Relaxed structures from a DFT study of these cases:
- HfCl4 adsorbed on a full inhibitor layer of trimethoxy(propyl)silane (bound by Si(nPr)(OMe)3 → SiC5H13O2* + CH2O* + ½ H2; 2.0 per nm²) on bare Mo(110)
- the reaction HfCl4 → HfCl4* (between the inhibitors) at a full inhibitor layer of trimethoxy(propyl)silane (bound by Si(nPr)(OMe)3 → SiC5H13O2* + CH2O* + ½ H2; 2.0 per nm²) on bare Mo(110)
- the reaction [CH2O]* + HfCl4 → Cl* + [CH2O]HfCl3* at a full inhibitor layer of trimethoxy(propyl)silane (bound by Si(nPr)(OMe)3 → SiC5H13O2* + CH2O* + ½ H2; 2.0 per nm²) on bare Mo(110)
- HfCl4 adsorbed on a full inhibitor layer of trimethoxy(propyl)silane (bound by Si(nPr)(OMe)3 → SiC5H13O2* + CH2O* + ½ H2; 2.0 per nm²), less one molecule per cell, on bare Mo(110)
- the reaction HfCl4 → HfCl4* (between the inhibitors) at a full inhibitor layer of trimethoxy(propyl)silane (bound by Si(nPr)(OMe)3 → SiC5H13O2* + CH2O* + ½ H2; 2.0 per nm²), less one molecule per cell, on bare Mo(110)

They can include metastable forms and reference structures, such as a clean host or a free molecule. Learned potentials proposed many of the starting structures, and made any amorphous part.

A slab (C18Cl4H45HfMo88O9Si3), relaxed in r2SCAN+rVV10 with the first 44 atoms held:
168
Lattice="12.9631 0 0 -6.1003 11.8623 0 0 0 27.5" pbc="T T F"
Mo 6.482 0 6
Mo 9.15 0.539 6
Mo 11.819 1.078 6
Mo 1.525 1.618 6
Mo 4.194 2.157 6
Mo 6.863 2.696 6
Mo 9.532 3.235 6
Mo -0.762 3.774 6
Mo 1.906 4.314 6
Mo 4.575 4.853 6
Mo 7.244 5.392 6
Mo -3.05 5.931 6
Mo -0.381 6.47 6
Mo 2.288 7.01 6
Mo 4.957 7.549 6
Mo 7.625 8.088 6
Mo -2.669 8.627 6
Mo 0 9.166 6
Mo 2.669 9.706 6
Mo 5.338 10.245 6
Mo -4.957 10.784 6
Mo -2.288 11.323 6
Mo 0 0 8.223
Mo 2.669 0.539 8.223
Mo 5.338 1.078 8.223
Mo 8.007 1.618 8.223
Mo 10.676 2.157 8.223
Mo 0.381 2.696 8.223
Mo 3.05 3.235 8.223
Mo 5.719 3.774 8.223
Mo 8.388 4.314 8.223
Mo -1.906 4.853 8.223
Mo 0.763 5.392 8.223
Mo 3.431 5.931 8.223
Mo 6.1 6.47 8.223
Mo 8.769 7.01 8.223
Mo -1.525 7.549 8.223
Mo 1.144 8.088 8.223
Mo 3.813 8.627 8.223
Mo 6.482 9.166 8.223
Mo -3.813 9.706 8.223
Mo -1.144 10.245 8.223
Mo 1.525 10.784 8.223
Mo 4.194 11.323 8.223
Mo 4.195 2.177 10.419
Mo 7.22 5.408 10.435
Mo -0.379 6.482 10.399
Mo 2.665 9.704 10.426
Mo -4.991 10.786 10.441
Mo -2.302 11.313 10.436
Mo 0.401 11.859 10.443
Mo 9.149 0.537 10.503
Mo 11.816 1.068 10.468
Mo 1.521 1.617 10.451
Mo 6.878 2.701 10.478
Mo 9.539 3.212 10.474
Mo -0.762 3.757 10.466
Mo 1.915 4.32 10.457
Mo 4.577 4.855 10.478
Mo 9.906 5.934 10.472
Mo 2.302 7.007 10.458
Mo 4.971 7.553 10.459
Mo 7.639 8.102 10.476
Mo -2.663 8.625 10.456
Mo 0.014 9.183 10.466
Mo 5.324 10.243 10.466
Mo 5.256 1.099 12.475
Mo 0.015 0.011 12.559
Mo 2.661 0.559 12.597
Mo 0.446 2.711 12.634
Mo 3.046 3.219 12.605
Mo 8.409 4.318 12.608
Mo -1.849 4.875 12.622
Mo 0.722 5.424 12.551
Mo 6.123 6.444 12.556
Mo -1.499 7.572 12.609
Mo 1.117 8.095 12.604
Mo 3.849 8.621 12.594
Mo -3.817 9.777 12.578
Mo 4.213 11.303 12.633
Mo 7.988 1.602 12.749
Mo 10.665 2.149 12.686
Mo 5.786 3.817 12.719
Mo 3.47 5.932 12.68
Mo 8.803 6.966 12.677
Mo 6.516 9.154 12.72
Mo -1.191 10.194 12.693
Mo 1.498 10.775 12.68
C 1.524 4.168 14.304
O 2.922 4.458 14.272
O -2.771 7.634 14.276
C -2.553 9.047 14.331
O 0.231 10.573 14.365
C 1.146 9.53 14.483
H 0.998 5.151 14.557
H 0.642 8.529 14.64
H -3.551 9.55 14.577
Si 5.843 1.743 14.785
Si 9.589 3.99 14.812
O 10.329 2.417 14.889
O 5.712 3.434 14.933
O -1.936 4.931 14.862
O 6.367 8.904 14.92
O 7.53 1.5 14.994
Si 4.644 8.95 14.977
H 1.286 3.509 15.149
H -1.926 9.314 15.187
H 3.073 1.163 15.296
H 1.87 9.705 15.28
H 9.049 0.28 15.625
H -0.722 6.408 15.59
H 11.482 0.947 15.716
H 4.499 6.64 15.655
H -0.755 2.568 15.767
H 2.148 7.394 15.774
O 4.311 10.379 15.802
C 11.275 2.006 15.877
C -1.201 5.491 15.94
H 7.681 6.03 15.922
H 8.125 8.504 15.898
C 8.136 0.716 16.022
C 7.257 9.158 15.999
H 7.579 10.204 15.979
C 5.354 4.184 16.089
H 4.289 4.401 16.057
H 5.915 5.115 16.082
C 4.243 7.552 16.203
H -0.952 11.785 16.208
C 4.981 1.003 16.293
C 3.476 1.279 16.315
H -0.435 4.793 16.289
H 1.366 11.775 16.336
C 8.827 4.301 16.514
H 3.285 2.324 16.586
H 7.968 3.631 16.625
H 9.224 6.434 16.587
C 8.379 5.751 16.721
C 2.789 7.467 16.661
H -1.867 5.731 16.77
H 8.365 1.359 16.879
H 10.863 2.16 16.879
H 6.761 8.945 16.949
H -3.229 11.17 16.948
H 5.599 3.617 16.991
H 2.629 5.338 17.031
H 4.913 7.578 17.076
C 2.714 0.349 17.246
H 1.637 0.538 17.219
H 5.447 1.318 17.236
H 2.5 8.394 17.171
C 4.489 10.584 17.191
H 9.541 4.018 17.3
Cl -0.47 8.969 17.427
H 5.454 11.063 17.395
C 2.495 6.279 17.571
H 3.696 11.24 17.562
H 4.445 9.647 17.755
H 1.466 6.307 17.942
C 7.746 5.981 18.089
H 6.878 5.335 18.237
H 7.421 7.015 18.216
H 3.046 0.461 18.283
H 3.164 6.265 18.437
H 8.457 5.759 18.89
Cl -3.792 9.189 19.23
Hf -1.502 9.344 19.448
Cl -0.872 11.399 20.279
Cl -0.797 7.703 20.901

A slab (C18Cl4H45HfMo88O9Si3), relaxed in r2SCAN+rVV10 with the first 44 atoms held:
168
Lattice="12.9631 0 0 -6.1003 11.8623 0 0 0 27.5" pbc="T T F"
Mo 6.482 0 6
Mo 9.15 0.539 6
Mo 11.819 1.078 6
Mo 1.525 1.618 6
Mo 4.194 2.157 6
Mo 6.863 2.696 6
Mo 9.532 3.235 6
Mo -0.762 3.774 6
Mo 1.906 4.314 6
Mo 4.575 4.853 6
Mo 7.244 5.392 6
Mo -3.05 5.931 6
Mo -0.381 6.47 6
Mo 2.288 7.01 6
Mo 4.957 7.549 6
Mo 7.625 8.088 6
Mo -2.669 8.627 6
Mo 0 9.166 6
Mo 2.669 9.706 6
Mo 5.338 10.245 6
Mo -4.957 10.784 6
Mo -2.288 11.323 6
Mo 0 0 8.223
Mo 2.669 0.539 8.223
Mo 5.338 1.078 8.223
Mo 8.007 1.618 8.223
Mo 10.676 2.157 8.223
Mo 0.381 2.696 8.223
Mo 3.05 3.235 8.223
Mo 5.719 3.774 8.223
Mo 8.388 4.314 8.223
Mo -1.906 4.853 8.223
Mo 0.763 5.392 8.223
Mo 3.431 5.931 8.223
Mo 6.1 6.47 8.223
Mo 8.769 7.01 8.223
Mo -1.525 7.549 8.223
Mo 1.144 8.088 8.223
Mo 3.813 8.627 8.223
Mo 6.482 9.166 8.223
Mo -3.813 9.706 8.223
Mo -1.144 10.245 8.223
Mo 1.525 10.784 8.223
Mo 4.194 11.323 8.223
Mo 4.194 2.177 10.419
Mo 7.22 5.408 10.435
Mo -0.379 6.482 10.399
Mo 2.665 9.705 10.425
Mo -4.992 10.786 10.441
Mo -2.302 11.312 10.435
Mo 0.4 11.858 10.443
Mo 9.149 0.537 10.504
Mo 11.816 1.069 10.468
Mo 1.521 1.617 10.452
Mo 6.878 2.702 10.478
Mo 9.539 3.213 10.475
Mo -0.762 3.757 10.465
Mo 1.915 4.32 10.458
Mo 4.576 4.855 10.477
Mo 9.906 5.934 10.472
Mo 2.301 7.007 10.458
Mo 4.971 7.554 10.459
Mo 7.64 8.104 10.478
Mo -2.663 8.625 10.457
Mo 0.014 9.183 10.466
Mo 5.323 10.245 10.465
Mo 5.256 1.097 12.475
Mo 0.015 0.009 12.559
Mo 2.662 0.559 12.598
Mo 0.447 2.71 12.635
Mo 3.044 3.218 12.608
Mo 8.411 4.319 12.614
Mo -1.847 4.875 12.62
Mo 0.722 5.422 12.551
Mo 6.122 6.442 12.555
Mo -1.5 7.572 12.608
Mo 1.117 8.095 12.605
Mo 3.848 8.623 12.591
Mo -3.815 9.779 12.581
Mo 4.212 11.303 12.633
Mo 7.986 1.602 12.748
Mo 10.666 2.149 12.686
Mo 5.787 3.818 12.716
Mo 3.471 5.93 12.68
Mo 8.804 6.966 12.677
Mo 6.517 9.153 12.721
Mo -1.191 10.193 12.696
Mo 1.499 10.774 12.681
C 1.53 4.17 14.306
O 2.928 4.46 14.275
O -2.772 7.628 14.278
C -2.552 9.041 14.334
O 0.228 10.573 14.365
C 1.142 9.528 14.484
H 1.004 5.154 14.556
H 0.638 8.529 14.643
H -3.551 9.542 14.581
Si 5.838 1.738 14.785
Si 9.594 3.992 14.818
O 10.333 2.417 14.887
O 5.695 3.429 14.917
O -1.931 4.931 14.856
O 6.359 8.905 14.915
O 7.528 1.507 14.994
Si 4.637 8.946 14.974
H 1.29 3.513 15.153
H -1.924 9.307 15.19
H 3.065 1.315 15.345
H 1.868 9.705 15.279
H 9.046 0.28 15.615
H -0.742 6.429 15.59
H 11.496 0.945 15.697
H 4.5 6.636 15.657
H -0.763 2.574 15.788
H 2.145 7.388 15.756
O 4.3 10.375 15.797
C 11.275 1.998 15.876
C -1.198 5.497 15.932
H 8.115 8.436 15.868
C 8.134 0.714 16.016
H 5.952 5.117 16.041
H 7.71 6.021 15.961
C 7.259 9.099 15.999
H 7.597 10.14 16.02
C 5.378 4.194 16.073
H 4.315 4.424 16.07
C 4.237 7.548 16.2
H -0.989 11.793 16.203
C 4.982 1.015 16.302
H -0.415 4.811 16.268
H 1.363 11.77 16.324
C 3.488 1.341 16.362
C 8.851 4.283 16.534
H 8.001 3.602 16.641
C 2.779 7.46 16.647
H 3.339 2.368 16.715
H 9.226 6.416 16.694
H -1.862 5.707 16.77
C 8.382 5.721 16.775
H -3.289 11.214 16.845
H 8.364 1.349 16.878
H 10.85 2.127 16.877
H 6.762 8.856 16.941
H 5.639 3.632 16.973
H 2.628 5.329 17.014
H 4.898 7.578 17.079
C 2.71 0.368 17.235
H 5.481 1.302 17.238
H 2.486 8.385 17.157
C 4.505 10.587 17.182
H 1.643 0.609 17.263
H 9.575 3.996 17.311
H 5.489 11.031 17.369
Cl -0.405 9.098 17.477
C 2.477 6.269 17.551
H 3.743 11.277 17.554
H 4.431 9.658 17.755
H 1.44 6.286 17.899
C 7.701 5.896 18.127
H 6.867 5.2 18.24
H 3.082 0.366 18.264
H 7.312 6.908 18.257
H 3.127 6.259 18.431
H 8.401 5.701 18.944
Cl -3.847 9.113 19.011
Hf -1.648 8.508 19.32
Cl -1.505 6.228 19.647
Cl -0.812 9.601 21.165

A slab (C18H45Mo88O9Si3), relaxed in r2SCAN+rVV10 with the first 44 atoms held:
163
Lattice="12.9631 0 0 -6.1003 11.8623 0 0 0 27.5" pbc="T T F"
Mo 6.482 0 6
Mo 9.15 0.539 6
Mo 11.819 1.078 6
Mo 1.525 1.618 6
Mo 4.194 2.157 6
Mo 6.863 2.696 6
Mo 9.532 3.235 6
Mo -0.762 3.774 6
Mo 1.906 4.314 6
Mo 4.575 4.853 6
Mo 7.244 5.392 6
Mo -3.05 5.931 6
Mo -0.381 6.47 6
Mo 2.288 7.01 6
Mo 4.957 7.549 6
Mo 7.625 8.088 6
Mo -2.669 8.627 6
Mo 0 9.166 6
Mo 2.669 9.706 6
Mo 5.338 10.245 6
Mo -4.957 10.784 6
Mo -2.288 11.323 6
Mo 0 0 8.223
Mo 2.669 0.539 8.223
Mo 5.338 1.078 8.223
Mo 8.007 1.618 8.223
Mo 10.676 2.157 8.223
Mo 0.381 2.696 8.223
Mo 3.05 3.235 8.223
Mo 5.719 3.774 8.223
Mo 8.388 4.314 8.223
Mo -1.906 4.853 8.223
Mo 0.763 5.392 8.223
Mo 3.431 5.931 8.223
Mo 6.1 6.47 8.223
Mo 8.769 7.01 8.223
Mo -1.525 7.549 8.223
Mo 1.144 8.088 8.223
Mo 3.813 8.627 8.223
Mo 6.482 9.166 8.223
Mo -3.813 9.706 8.223
Mo -1.144 10.245 8.223
Mo 1.525 10.784 8.223
Mo 4.194 11.323 8.223
Mo 4.194 2.178 10.419
Mo 7.22 5.408 10.433
Mo -0.379 6.483 10.398
Mo 2.667 9.704 10.424
Mo -4.99 10.785 10.442
Mo -2.302 11.312 10.434
Mo 0.401 11.857 10.442
Mo 9.148 0.536 10.504
Mo 11.816 1.068 10.469
Mo 1.521 1.616 10.452
Mo 6.877 2.7 10.477
Mo 9.538 3.212 10.474
Mo -0.762 3.757 10.465
Mo 1.915 4.319 10.457
Mo 4.577 4.855 10.477
Mo 9.906 5.934 10.472
Mo 2.303 7.007 10.46
Mo 4.971 7.553 10.458
Mo 7.64 8.102 10.477
Mo -2.663 8.625 10.456
Mo 0.015 9.183 10.466
Mo 5.325 10.243 10.465
Mo 5.256 1.096 12.472
Mo 0.015 0.011 12.559
Mo 2.662 0.557 12.598
Mo 0.446 2.711 12.635
Mo 3.044 3.218 12.604
Mo 8.404 4.317 12.608
Mo -1.848 4.875 12.621
Mo 0.722 5.423 12.55
Mo 6.122 6.443 12.555
Mo -1.499 7.572 12.606
Mo 1.12 8.097 12.606
Mo 3.851 8.627 12.597
Mo -3.813 9.779 12.58
Mo 4.21 11.303 12.633
Mo 7.983 1.602 12.75
Mo 10.663 2.151 12.684
Mo 5.79 3.819 12.721
Mo 3.473 5.929 12.679
Mo 8.803 6.967 12.676
Mo 6.513 9.154 12.722
Mo -1.189 10.192 12.693
Mo 1.5 10.767 12.686
C 1.531 4.17 14.301
O 2.928 4.459 14.273
O -2.771 7.632 14.272
C -2.536 9.043 14.339
O 0.225 10.58 14.364
C 1.133 9.53 14.497
H 1.005 5.157 14.551
H -3.528 9.553 14.586
H 0.624 8.537 14.66
Si 5.821 1.72 14.788
Si 9.581 3.989 14.81
O 10.324 2.417 14.887
O 5.673 3.411 14.924
O -1.948 4.936 14.862
O 6.364 8.948 14.921
O 7.514 1.502 14.993
Si 4.641 8.97 14.977
H 1.288 3.515 15.148
H -1.907 9.294 15.2
H 1.859 9.714 15.29
H 3.052 0.889 15.353
H 9.048 0.303 15.622
H -0.782 6.433 15.629
H 11.487 0.953 15.709
H 4.554 6.665 15.688
H 2.179 7.351 15.717
H -0.765 2.579 15.772
O 4.291 10.399 15.796
C 11.271 2.009 15.875
C -1.199 5.473 15.942
H 7.705 6.055 15.928
H 8.116 8.502 15.89
C 8.135 0.732 16.023
H 5.964 5.097 16.046
C 7.265 9.177 15.996
H 7.612 10.215 15.973
C 5.373 4.185 16.079
H 4.314 4.435 16.075
H -0.385 4.797 16.218
C 4.252 7.576 16.213
C 4.977 0.992 16.314
C 3.465 1.218 16.319
H -0.919 11.778 16.288
H 1.376 11.786 16.346
H 3.242 2.291 16.378
C 8.823 4.306 16.512
H 7.95 3.656 16.622
H 9.271 6.428 16.557
C 2.785 7.452 16.625
C 8.412 5.768 16.715
H -1.841 5.625 16.81
H 8.363 1.382 16.874
H 10.854 2.154 16.877
H 6.766 8.977 16.947
H 5.622 3.623 16.983
H 2.671 5.324 17.015
H 4.891 7.637 17.106
H 2.453 8.376 17.114
H 5.425 1.373 17.242
C 4.486 10.617 17.18
H 9.53 4.007 17.299
C 2.745 0.477 17.439
H 1.665 0.641 17.393
H 5.478 11.041 17.376
H -3.176 11.263 17.364
C 2.494 6.267 17.538
H 3.737 11.328 17.539
H 4.384 9.694 17.76
H 1.453 6.269 17.873
C 7.815 6.028 18.093
H 7.531 7.075 18.22
H 6.924 5.417 18.259
H 3.094 0.802 18.422
H 3.131 6.281 18.427
H 8.531 5.78 18.881

A slab (C18Cl4H45HfMo88O9Si3), relaxed in r2SCAN+rVV10 with the first 44 atoms held:
168
Lattice="12.9631 0 0 -6.1003 11.8623 0 0 0 27.5" pbc="T T F"
Mo 6.482 0 6
Mo 9.15 0.539 6
Mo 11.819 1.078 6
Mo 1.525 1.618 6
Mo 4.194 2.157 6
Mo 6.863 2.696 6
Mo 9.532 3.235 6
Mo -0.762 3.774 6
Mo 1.906 4.314 6
Mo 4.575 4.853 6
Mo 7.244 5.392 6
Mo -3.05 5.931 6
Mo -0.381 6.47 6
Mo 2.288 7.01 6
Mo 4.957 7.549 6
Mo 7.625 8.088 6
Mo -2.669 8.627 6
Mo 0 9.166 6
Mo 2.669 9.706 6
Mo 5.338 10.245 6
Mo -4.957 10.784 6
Mo -2.288 11.323 6
Mo 0 0 8.223
Mo 2.669 0.539 8.223
Mo 5.338 1.078 8.223
Mo 8.007 1.618 8.223
Mo 10.676 2.157 8.223
Mo 0.381 2.696 8.223
Mo 3.05 3.235 8.223
Mo 5.719 3.774 8.223
Mo 8.388 4.314 8.223
Mo -1.906 4.853 8.223
Mo 0.763 5.392 8.223
Mo 3.431 5.931 8.223
Mo 6.1 6.47 8.223
Mo 8.769 7.01 8.223
Mo -1.525 7.549 8.223
Mo 1.144 8.088 8.223
Mo 3.813 8.627 8.223
Mo 6.482 9.166 8.223
Mo -3.813 9.706 8.223
Mo -1.144 10.245 8.223
Mo 1.525 10.784 8.223
Mo 4.194 11.323 8.223
Mo 4.194 2.174 10.422
Mo 1.906 4.321 10.448
Mo 7.205 5.402 10.41
Mo -0.391 6.489 10.414
Mo -2.291 11.335 10.432
Mo 0.41 11.858 10.427
Mo 9.167 0.554 10.463
Mo 11.84 1.072 10.463
Mo 1.52 1.609 10.467
Mo 6.872 2.69 10.465
Mo 9.536 3.213 10.472
Mo -0.766 3.753 10.463
Mo 4.563 4.858 10.471
Mo 9.909 5.933 10.462
Mo 2.311 7.03 10.484
Mo 4.95 7.561 10.475
Mo 7.648 8.087 10.452
Mo -2.667 8.642 10.463
Mo -0.006 9.155 10.47
Mo 2.655 9.69 10.471
Mo 5.336 10.232 10.484
Mo -4.958 10.788 10.459
Mo 5.286 1.119 12.542
Mo 0.724 5.397 12.533
Mo 2.662 0.559 12.585
Mo 0.438 2.706 12.639
Mo 3.037 3.222 12.619
Mo 8.398 4.308 12.588
Mo -1.879 4.895 12.637
Mo 6.092 6.504 12.563
Mo 8.745 6.96 12.601
Mo 6.5 9.17 12.619
Mo -3.747 9.682 12.583
Mo -1.144 10.34 12.617
Mo 1.582 10.786 12.583
Mo 4.206 11.356 12.567
Mo -6.048 11.845 12.639
Mo 7.95 1.583 12.734
Mo 10.68 2.138 12.669
Mo 5.758 3.825 12.656
Mo 3.476 5.936 12.659
Mo -1.523 7.543 12.666
Mo 1.11 8.094 12.67
Mo 3.863 8.676 12.826
C 1.571 4.188 14.308
O 2.965 4.471 14.267
C -3.068 8.019 14.357
C 1.899 9.183 14.42
H 1.056 5.181 14.53
O 6.625 10.296 14.641
O -1.738 7.708 14.747
Si 5.856 1.998 14.825
O 10.378 2.355 14.833
O 5.802 3.707 14.826
Si 9.496 3.858 14.829
O -2.117 4.909 14.822
H 9.188 7.283 14.807
O 0.904 8.269 14.817
H -3.343 9.015 14.761
H 1.706 10.219 14.781
H 2.865 8.89 14.882
O 7.555 1.728 14.983
Si 5.08 9.518 14.995
Cl -1.207 10.555 15.098
H 1.329 3.564 15.177
H -4.458 10.894 15.251
H 3.196 0.989 15.546
H 5.502 5.599 15.503
H -0.434 5.787 15.517
H -0.65 2.266 15.583
H 9.043 0.496 15.65
H 11.346 0.787 15.712
C -5.343 10.422 15.686
C 11.318 1.87 15.801
C 5.41 4.582 15.881
C -1.203 5.119 15.884
O 4.275 10.69 15.874
C 8.058 0.815 15.966
H 3.795 6.854 15.989
H 6.175 7.504 15.963
H 7.878 9.446 16.098
H 1.311 11.807 16.052
H 3.163 2.585 16.249
H -0.72 4.197 16.209
H 4.375 4.403 16.166
H 7.7 5.88 16.199
C 5.439 8.23 16.326
C 3.527 1.566 16.422
Hf -0.48 8.439 16.363
C 5.057 1.56 16.476
H 7.225 11.068 16.471
C 8.847 4.098 16.586
H 6.073 4.441 16.734
H -1.715 5.572 16.733
H 9.341 6.209 16.666
H 5.405 0.581 16.81
H 11.007 2.16 16.807
H 7.977 3.461 16.756
C 4.155 7.519 16.785
H 8.097 1.314 16.939
C 8.492 5.557 16.881
H 3.342 8.239 16.93
H 5.409 2.278 17.229
H 5.901 8.718 17.194
H 9.612 3.764 17.3
C 4.321 10.85 17.29
H 3.774 11.757 17.547
H 1.799 1.029 17.627
Cl 0.656 6.742 17.631
Cl -2.533 8.488 17.617
C 2.89 0.987 17.678
Cl 0.668 10.055 17.706
H 5.346 10.952 17.658
H 3.841 10.013 17.8
H -2.913 11.806 17.814
H 5.173 6.044 18.013
C 4.342 6.747 18.084
C 8.076 5.783 18.328
H 3.439 6.196 18.352
H 7.758 6.814 18.494
H 3.201 1.54 18.568
H 7.253 5.122 18.617
H 4.573 7.431 18.905
H 8.911 5.582 19.004

A slab (C18Cl4H45HfMo88O9Si3), relaxed in r2SCAN+rVV10 with the first 44 atoms held:
168
Lattice="12.9631 0 0 -6.1003 11.8623 0 0 0 27.5" pbc="T T F"
Mo 6.482 0 6
Mo 9.15 0.539 6
Mo 11.819 1.078 6
Mo 1.525 1.618 6
Mo 4.194 2.157 6
Mo 6.863 2.696 6
Mo 9.532 3.235 6
Mo -0.762 3.774 6
Mo 1.906 4.314 6
Mo 4.575 4.853 6
Mo 7.244 5.392 6
Mo -3.05 5.931 6
Mo -0.381 6.47 6
Mo 2.288 7.01 6
Mo 4.957 7.549 6
Mo 7.625 8.088 6
Mo -2.669 8.627 6
Mo 0 9.166 6
Mo 2.669 9.706 6
Mo 5.338 10.245 6
Mo -4.957 10.784 6
Mo -2.288 11.323 6
Mo 0 0 8.223
Mo 2.669 0.539 8.223
Mo 5.338 1.078 8.223
Mo 8.007 1.618 8.223
Mo 10.676 2.157 8.223
Mo 0.381 2.696 8.223
Mo 3.05 3.235 8.223
Mo 5.719 3.774 8.223
Mo 8.388 4.314 8.223
Mo -1.906 4.853 8.223
Mo 0.763 5.392 8.223
Mo 3.431 5.931 8.223
Mo 6.1 6.47 8.223
Mo 8.769 7.01 8.223
Mo -1.525 7.549 8.223
Mo 1.144 8.088 8.223
Mo 3.813 8.627 8.223
Mo 6.482 9.166 8.223
Mo -3.813 9.706 8.223
Mo -1.144 10.245 8.223
Mo 1.525 10.784 8.223
Mo 4.194 11.323 8.223
Mo 4.196 2.173 10.422
Mo 1.906 4.321 10.448
Mo 7.205 5.402 10.409
Mo -0.392 6.489 10.413
Mo -2.289 11.335 10.433
Mo 0.41 11.856 10.427
Mo 9.165 0.554 10.463
Mo 11.839 1.073 10.462
Mo 1.519 1.607 10.467
Mo 6.873 2.69 10.465
Mo 9.536 3.213 10.471
Mo -0.766 3.753 10.463
Mo 4.563 4.858 10.472
Mo 9.909 5.933 10.461
Mo 2.312 7.029 10.485
Mo 4.951 7.561 10.476
Mo 7.648 8.087 10.452
Mo -2.667 8.643 10.463
Mo -0.006 9.154 10.47
Mo 2.657 9.689 10.472
Mo 5.337 10.234 10.483
Mo -4.959 10.788 10.46
Mo 5.287 1.121 12.54
Mo 0.722 5.396 12.532
Mo 2.662 0.557 12.584
Mo 0.439 2.702 12.639
Mo 3.036 3.221 12.618
Mo 8.397 4.309 12.585
Mo -1.882 4.894 12.636
Mo 6.093 6.505 12.564
Mo 8.747 6.961 12.6
Mo 6.502 9.17 12.619
Mo -3.747 9.682 12.583
Mo -1.143 10.34 12.619
Mo 1.582 10.784 12.582
Mo 4.208 11.358 12.565
Mo -6.046 11.843 12.647
Mo 7.95 1.585 12.736
Mo 10.681 2.135 12.669
Mo 5.757 3.826 12.655
Mo 3.476 5.936 12.66
Mo -1.524 7.542 12.666
Mo 1.111 8.091 12.669
Mo 3.864 8.677 12.826
C 1.569 4.182 14.308
O 2.963 4.468 14.266
C -3.064 8.019 14.36
C 1.903 9.182 14.419
H 1.055 5.175 14.527
O 6.625 10.31 14.64
O -1.734 7.706 14.748
Si 5.842 1.998 14.827
O 10.376 2.358 14.83
O 5.793 3.707 14.825
Si 9.488 3.857 14.827
O -2.128 4.912 14.817
H 9.191 7.282 14.809
O 0.909 8.265 14.811
H -3.337 9.014 14.764
H 1.702 10.218 14.777
H 2.865 8.893 14.888
O 7.541 1.721 14.979
Si 5.081 9.526 14.992
Cl -1.193 10.553 15.104
H 1.328 3.561 15.179
H -4.453 10.895 15.247
H 5.513 5.605 15.495
H -0.444 5.786 15.511
H 9.035 0.497 15.648
H 3.185 0.982 15.561
H -0.657 2.246 15.591
H 11.319 0.78 15.718
C -5.34 10.43 15.684
C 11.305 1.864 15.804
C 5.409 4.59 15.877
C -1.203 5.104 15.873
O 4.269 10.69 15.877
C 8.054 0.822 15.97
H 3.801 6.86 15.99
H 6.178 7.511 15.957
H 7.873 9.451 16.095
H 1.306 11.816 16.075
H 3.154 2.594 16.228
H -0.708 4.18 16.17
H 4.372 4.423 16.16
H 7.706 5.888 16.216
C 5.444 8.239 16.322
C 3.515 1.578 16.424
Hf -0.469 8.427 16.362
C 5.045 1.571 16.483
H 7.233 11.078 16.47
C 8.842 4.095 16.585
H 6.068 4.445 16.731
H -1.707 5.535 16.738
H 9.352 6.201 16.679
H 5.392 0.595 16.827
H 10.991 2.16 16.808
H 7.966 3.464 16.75
C 4.159 7.53 16.782
H 8.104 1.336 16.934
C 8.499 5.554 16.892
H 3.345 8.25 16.921
H 5.395 2.299 17.227
H 5.909 8.726 17.189
H 9.603 3.747 17.297
C 4.324 10.852 17.292
H 1.783 1.074 17.638
Cl 0.659 6.715 17.618
Cl -2.517 8.489 17.623
H 5.345 11.04 17.641
H 3.707 11.71 17.56
C 2.874 1.028 17.692
Cl 0.718 10.022 17.696
H 3.926 9.979 17.81
H -2.935 11.849 17.851
H 5.174 6.061 18.021
C 4.343 6.765 18.086
C 8.09 5.768 18.343
H 3.439 6.218 18.356
H 7.785 6.8 18.523
H 3.186 1.599 18.57
H 7.262 5.112 18.626
H 4.574 7.454 18.904
H 8.926 5.549 19.012
